Relaxed structures from a DFT study of these cases, among others:
- a bilayer of MoSSe (S-Mo-Se from the bottom) on MoSSe (Se-Mo-S from the bottom) in AbA BaB stacking; sites lettered from the bottom, anions in capitals
- a bilayer of MoSSe (S-Mo-Se from the bottom) on MoSSe (Se-Mo-S from the bottom) in AbA CbC stacking; sites lettered from the bottom, anions in capitals
- a bilayer of MoSSe (S-Mo-Se from the bottom) on MoSSe (Se-Mo-S from the bottom) midway between AbA BaB and AbA CbC stacking; sites lettered from the bottom, anions in capitals
- a bilayer of MoSSe (S-Mo-Se from the bottom) on MoSSe (Se-Mo-S from the bottom) in AbA AcA stacking; sites lettered from the bottom, anions in capitals
- a bilayer of MoSSe (S-Mo-Se from the bottom) on MoSSe (Se-Mo-S from the bottom) sliding from AbA BaB to AbA CbC stacking; sites lettered from the bottom, anions in capitals
- a bilayer of MoSSe (S-Mo-Se from the bottom) on MoSSe (Se-Mo-S from the bottom) with its upper layer shifted 1/6 of the cell's long diagonal from AbA AcA stacking; sites lettered from the bottom, anions in capitals
- a bilayer of MoSSe (S-Mo-Se from the bottom) on MoSSe (Se-Mo-S from the bottom) with its upper layer shifted 5/12 of the cell's long diagonal from AbA AcA stacking; sites lettered from the bottom, anions in capitals
- a bilayer of MoSSe (S-Mo-Se from the bottom) on MoSSe (Se-Mo-S from the bottom) with its upper layer shifted 7/12 of the cell's long diagonal from AbA AcA stacking; sites lettered from the bottom, anions in capitals

They can include metastable forms, forms that only their symmetry keeps from distorting, and reference structures, such as a clean host or a free molecule. Many lattices were held, and may come from another functional.

A free-standing sheet (2 Mo, 2 S and 2 Se atoms), relaxed in r2SCAN+rVV10:
6
Lattice="2.802 -1.6178 0 2.802 1.6178 0 0 0 24" pbc="T T F"
Se 0 0 6.946
Mo 1.868 0 8.64
S 0 0 10.166
S 0 0 13.834
Mo 3.736 0 15.36
Se 0 0 17.054

A free-standing sheet (2 Mo, 2 S and 2 Se atoms), relaxed in r2SCAN+rVV10 with the layers' lateral shift held:
6
Lattice="2.802 -1.6178 0 2.802 1.6178 0 0 0 24" pbc="T T F"
Se 0.003 0 7.066
Mo 1.868 0 8.76
S 5.601 0 10.286
S 0.937 0 13.714
Mo 4.67 0 15.24
Se 0.931 0 16.934

A free-standing sheet (2 Mo, 2 S and 2 Se atoms), relaxed in r2SCAN+rVV10:
6
Lattice="2.802 -1.6178 0 2.802 1.6178 0 0 0 24" pbc="T T F"
Se 0 0 7.226
Mo 1.868 0 8.919
S 0 0 10.446
S 1.868 0 13.554
Mo 0 0 15.081
Se 1.868 0 16.774

A free-standing sheet (2 Mo, 2 S and 2 Se atoms), relaxed in r2SCAN+rVV10 with the layers' lateral shift held:
6
Lattice="2.802 -1.6178 0 2.802 1.6178 0 0 0 24" pbc="T T F"
Se 5.603 0 7.204
Mo 1.868 0 8.899
S 0.001 0 10.425
S 2.334 0 13.575
Mo 0.467 0 15.101
Se 2.337 0 16.796

A free-standing sheet (2 Mo, 2 S and 2 Se atoms), relaxed in r2SCAN+rVV10 with the layers' lateral shift held:
6
Lattice="2.802 -1.6178 0 2.802 1.6178 0 0 0 24" pbc="T T F"
Se 5.603 0 7.184
Mo 1.868 0 8.879
S 0 0 10.404
S 2.802 0 13.596
Mo 0.934 0 15.121
Se 2.803 0 16.816

A free-standing sheet (2 Mo, 2 S and 2 Se atoms), relaxed in r2SCAN+rVV10 with the layers' lateral shift held:
6
Lattice="2.802 -1.6178 0 2.802 1.6178 0 0 0 24" pbc="T T F"
Se 0.001 0 7.201
Mo 1.868 0 8.896
S 5.603 0 10.421
S 3.27 0 13.579
Mo 1.401 0 15.104
Se 3.268 0 16.799

A free-standing sheet (2 Mo, 2 S and 2 Se atoms), relaxed in r2SCAN+rVV10:
6
Lattice="2.802 -1.6178 0 2.802 1.6178 0 0 0 24" pbc="T T F"
Se 0 0 7.227
Mo 1.868 0 8.922
S 0 0 10.447
S 3.736 0 13.553
Mo 1.868 0 15.078
Se 3.736 0 16.773

A free-standing sheet (2 Mo, 2 S and 2 Se atoms), relaxed in r2SCAN+rVV10 with the layers' lateral shift held:
6
Lattice="2.802 -1.6178 0 2.802 1.6178 0 0 0 24" pbc="T T F"
Se 5.602 0 7.061
Mo 1.868 0 8.755
S 0.002 0 10.281
S 4.668 0 13.719
Mo 2.802 0 15.245
Se 4.672 0 16.939

A free-standing sheet (1 Mo, 1 S and 1 Se atoms), relaxed in r2SCAN+rVV10:
3
Lattice="2.802 -1.6178 0 2.802 1.6178 0 0 0 24" pbc="T T F"
S 0 0 10.39
Mo 1.868 0 11.916
Se 0 0 13.61

A free-standing sheet (2 Mo, 2 S and 2 Se atoms), relaxed in rev-vdW-DF2:
6
Lattice="2.7953 -1.6139 0 2.7953 1.6139 0 0 0 24" pbc="T T F"
Se 0 0 6.955
Mo 1.864 0 8.667
S 0 0 10.205
S 0 0 13.795
Mo 3.727 0 15.333
Se 0 0 17.045

A free-standing sheet (2 Mo, 2 S and 2 Se atoms), relaxed in rev-vdW-DF2 with the layers' lateral shift held:
6
Lattice="2.7953 -1.6139 0 2.7953 1.6139 0 0 0 24" pbc="T T F"
Se 0.003 0 7.074
Mo 1.863 0 8.787
S 5.588 0 10.324
S 0.934 0 13.676
Mo 4.659 0 15.213
Se 0.929 0 16.926

A free-standing sheet (2 Mo, 2 S and 2 Se atoms), relaxed in rev-vdW-DF2:
6
Lattice="2.7953 -1.6139 0 2.7953 1.6139 0 0 0 24" pbc="T T F"
Se 0 0 7.234
Mo 1.864 0 8.947
S 0 0 10.485
S 1.864 0 13.515
Mo 0 0 15.053
Se 1.864 0 16.766

A free-standing sheet (2 Mo, 2 S and 2 Se atoms), relaxed in rev-vdW-DF2 with the layers' lateral shift held:
6
Lattice="2.7953 -1.6139 0 2.7953 1.6139 0 0 0 24" pbc="T T F"
Se 5.589 0 7.21
Mo 1.864 0 8.923
S 0.001 0 10.461
S 2.328 0 13.539
Mo 0.466 0 15.077
Se 2.331 0 16.79

A free-standing sheet (2 Mo, 2 S and 2 Se atoms), relaxed in rev-vdW-DF2 with the layers' lateral shift held:
6
Lattice="2.7953 -1.6139 0 2.7953 1.6139 0 0 0 24" pbc="T T F"
Se 5.59 0 7.189
Mo 1.864 0 8.902
S 0 0 10.44
S 2.795 0 13.56
Mo 0.931 0 15.098
Se 2.796 0 16.811

A free-standing sheet (2 Mo, 2 S and 2 Se atoms), relaxed in rev-vdW-DF2 with the layers' lateral shift held:
6
Lattice="2.7953 -1.6139 0 2.7953 1.6139 0 0 0 24" pbc="T T F"
Se 0.001 0 7.213
Mo 1.864 0 8.926
S 5.59 0 10.463
S 3.262 0 13.537
Mo 1.397 0 15.074
Se 3.26 0 16.787

A free-standing sheet (2 Mo, 2 S and 2 Se atoms), relaxed in rev-vdW-DF2:
6
Lattice="2.7953 -1.6139 0 2.7953 1.6139 0 0 0 24" pbc="T T F"
Se 0 0 7.246
Mo 1.864 0 8.96
S 0 0 10.496
S 3.727 0 13.504
Mo 1.864 0 15.04
Se 3.727 0 16.754

A free-standing sheet (2 Mo, 2 S and 2 Se atoms), relaxed in rev-vdW-DF2 with the layers' lateral shift held:
6
Lattice="2.7953 -1.6139 0 2.7953 1.6139 0 0 0 24" pbc="T T F"
Se 5.588 0 7.069
Mo 1.863 0 8.782
S 0.002 0 10.319
S 4.656 0 13.681
Mo 2.795 0 15.218
Se 4.661 0 16.931

A free-standing sheet (1 Mo, 1 S and 1 Se atoms), relaxed in rev-vdW-DF2:
3
Lattice="2.7953 -1.6139 0 2.7953 1.6139 0 0 0 24" pbc="T T F"
S 0 0 10.375
Mo 1.864 0 11.912
Se 0 0 13.625

A free-standing sheet (1 Mo, 1 S and 1 Se atoms), relaxed in optB86b-vdW with the lattice free:
3
Lattice="2.7932 -1.6127 0 2.7932 1.6127 0 0 0 18" pbc="T T F"
S 0 0 7.376
Mo 1.862 0 8.914
Se 0 0 10.626

A free-standing sheet (2 Mo, 2 S and 2 Se atoms), relaxed in optB86b-vdW:
6
Lattice="2.7932 -1.6127 0 2.7932 1.6127 0 0 0 24" pbc="T T F"
Se 0 0 6.95
Mo 1.862 0 8.663
S 0 0 10.202
S 0 0 13.798
Mo 3.724 0 15.337
Se 0 0 17.05

A free-standing sheet (2 Mo, 2 S and 2 Se atoms), relaxed in optB86b-vdW with the layers' lateral shift held:
6
Lattice="2.7932 -1.6127 0 2.7932 1.6127 0 0 0 24" pbc="T T F"
Se 0.003 0 7.067
Mo 1.862 0 8.78
S 5.584 0 10.318
S 0.934 0 13.682
Mo 4.655 0 15.22
Se 0.928 0 16.933

A free-standing sheet (2 Mo, 2 S and 2 Se atoms), relaxed in optB86b-vdW:
6
Lattice="2.7932 -1.6127 0 2.7932 1.6127 0 0 0 24" pbc="T T F"
Se 0 0 7.228
Mo 1.862 0 8.941
S 0 0 10.48
S 1.862 0 13.52
Mo 0 0 15.059
Se 1.862 0 16.772

A free-standing sheet (2 Mo, 2 S and 2 Se atoms), relaxed in optB86b-vdW with the layers' lateral shift held:
6
Lattice="2.7932 -1.6127 0 2.7932 1.6127 0 0 0 24" pbc="T T F"
Se 5.585 0 7.201
Mo 1.862 0 8.914
S 0.001 0 10.453
S 2.326 0 13.547
Mo 0.465 0 15.086
Se 2.329 0 16.799

A free-standing sheet (2 Mo, 2 S and 2 Se atoms), relaxed in optB86b-vdW with the layers' lateral shift held:
6
Lattice="2.7932 -1.6127 0 2.7932 1.6127 0 0 0 24" pbc="T T F"
Se 5.586 0 7.18
Mo 1.863 0 8.893
S 0 0 10.431
S 2.793 0 13.569
Mo 0.931 0 15.107
Se 2.794 0 16.82

A free-standing sheet (2 Mo, 2 S and 2 Se atoms), relaxed in optB86b-vdW with the layers' lateral shift held:
6
Lattice="2.7932 -1.6127 0 2.7932 1.6127 0 0 0 24" pbc="T T F"
Se 0.001 0 7.201
Mo 1.863 0 8.914
S 5.585 0 10.452
S 3.26 0 13.548
Mo 1.396 0 15.086
Se 3.258 0 16.799

A free-standing sheet (2 Mo, 2 S and 2 Se atoms), relaxed in optB86b-vdW:
6
Lattice="2.7932 -1.6127 0 2.7932 1.6127 0 0 0 24" pbc="T T F"
Se 0 0 7.232
Mo 1.862 0 8.946
S 0 0 10.484
S 3.724 0 13.516
Mo 1.862 0 15.054
Se 3.724 0 16.768

A free-standing sheet (2 Mo, 2 S and 2 Se atoms), relaxed in optB86b-vdW with the layers' lateral shift held:
6
Lattice="2.7932 -1.6127 0 2.7932 1.6127 0 0 0 24" pbc="T T F"
Se 5.584 0 7.062
Mo 1.862 0 8.776
S 0.003 0 10.314
S 4.653 0 13.686
Mo 2.793 0 15.224
Se 4.658 0 16.938

A free-standing sheet (1 Mo, 1 S and 1 Se atoms), relaxed in optB86b-vdW:
3
Lattice="2.7932 -1.6127 0 2.7932 1.6127 0 0 0 24" pbc="T T F"
S 0 0 10.375
Mo 1.862 0 11.912
Se 0 0 13.625

A free-standing sheet (2 Mo, 2 S and 2 Se atoms), relaxed in LDA:
6
Lattice="2.7553 -1.5908 0 2.7553 1.5908 0 0 0 24" pbc="T T F"
Se 0 0 6.99
Mo 1.837 0 8.686
S 0 0 10.209
S 0 0 13.791
Mo 3.674 0 15.314
Se 0 0 17.01

A free-standing sheet (2 Mo, 2 S and 2 Se atoms), relaxed in LDA with the layers' lateral shift held:
6
Lattice="2.7553 -1.5908 0 2.7553 1.5908 0 0 0 24" pbc="T T F"
Se 0.002 0 7.127
Mo 1.837 0 8.823
S 5.509 0 10.347
S 0.92 0 13.653
Mo 4.592 0 15.177
Se 0.916 0 16.873

A free-standing sheet (2 Mo, 2 S and 2 Se atoms), relaxed in LDA:
6
Lattice="2.7553 -1.5908 0 2.7553 1.5908 0 0 0 24" pbc="T T F"
Se 0 0 7.322
Mo 1.837 0 9.018
S 0 0 10.543
S 1.837 0 13.457
Mo 0 0 14.982
Se 1.837 0 16.678

A free-standing sheet (2 Mo, 2 S and 2 Se atoms), relaxed in LDA with the layers' lateral shift held:
6
Lattice="2.7553 -1.5908 0 2.7553 1.5908 0 0 0 24" pbc="T T F"
Se 5.509 0 7.293
Mo 1.837 0 8.989
S 0.001 0 10.514
S 2.295 0 13.486
Mo 0.459 0 15.011
Se 2.298 0 16.707

A free-standing sheet (2 Mo, 2 S and 2 Se atoms), relaxed in LDA with the layers' lateral shift held:
6
Lattice="2.7553 -1.5908 0 2.7553 1.5908 0 0 0 24" pbc="T T F"
Se 5.51 0 7.266
Mo 1.837 0 8.963
S 0.001 0 10.486
S 2.755 0 13.514
Mo 0.918 0 15.037
Se 2.756 0 16.734

A free-standing sheet (2 Mo, 2 S and 2 Se atoms), relaxed in LDA with the layers' lateral shift held:
6
Lattice="2.7553 -1.5908 0 2.7553 1.5908 0 0 0 24" pbc="T T F"
Se 0 0 7.291
Mo 1.837 0 8.988
S 5.51 0 10.511
S 3.215 0 13.489
Mo 1.377 0 15.012
Se 3.214 0 16.709

A free-standing sheet (2 Mo, 2 S and 2 Se atoms), relaxed in LDA:
6
Lattice="2.7553 -1.5908 0 2.7553 1.5908 0 0 0 24" pbc="T T F"
Se 0 0 7.338
Mo 1.837 0 9.035
S 0 0 10.558
S 3.674 0 13.442
Mo 1.837 0 14.965
Se 3.674 0 16.662

A free-standing sheet (2 Mo, 2 S and 2 Se atoms), relaxed in LDA with the layers' lateral shift held:
6
Lattice="2.7553 -1.5908 0 2.7553 1.5908 0 0 0 24" pbc="T T F"
Se 5.509 0 7.113
Mo 1.837 0 8.81
S 0.001 0 10.333
S 4.591 0 13.667
Mo 2.755 0 15.19
Se 4.594 0 16.887

A free-standing sheet (1 Mo, 1 S and 1 Se atoms), relaxed in LDA:
3
Lattice="2.7553 -1.5908 0 2.7553 1.5908 0 0 0 24" pbc="T T F"
S 0 0 10.39
Mo 1.837 0 11.913
Se 0 0 13.61

A free-standing sheet (2 Mo, 2 S and 2 Se atoms), relaxed in r2SCAN+rVV10 with the layers' lateral shift held:
6
Lattice="2.802 -1.6178 0 2.802 1.6178 0 0 0 24" pbc="T T F"
Se 2.802 1.615 7.13
Mo 1.868 0 8.824
S 2.802 -1.615 10.35
S 2.802 0.401 13.65
Mo 0.934 0.405 15.176
Se 2.802 0.407 16.87
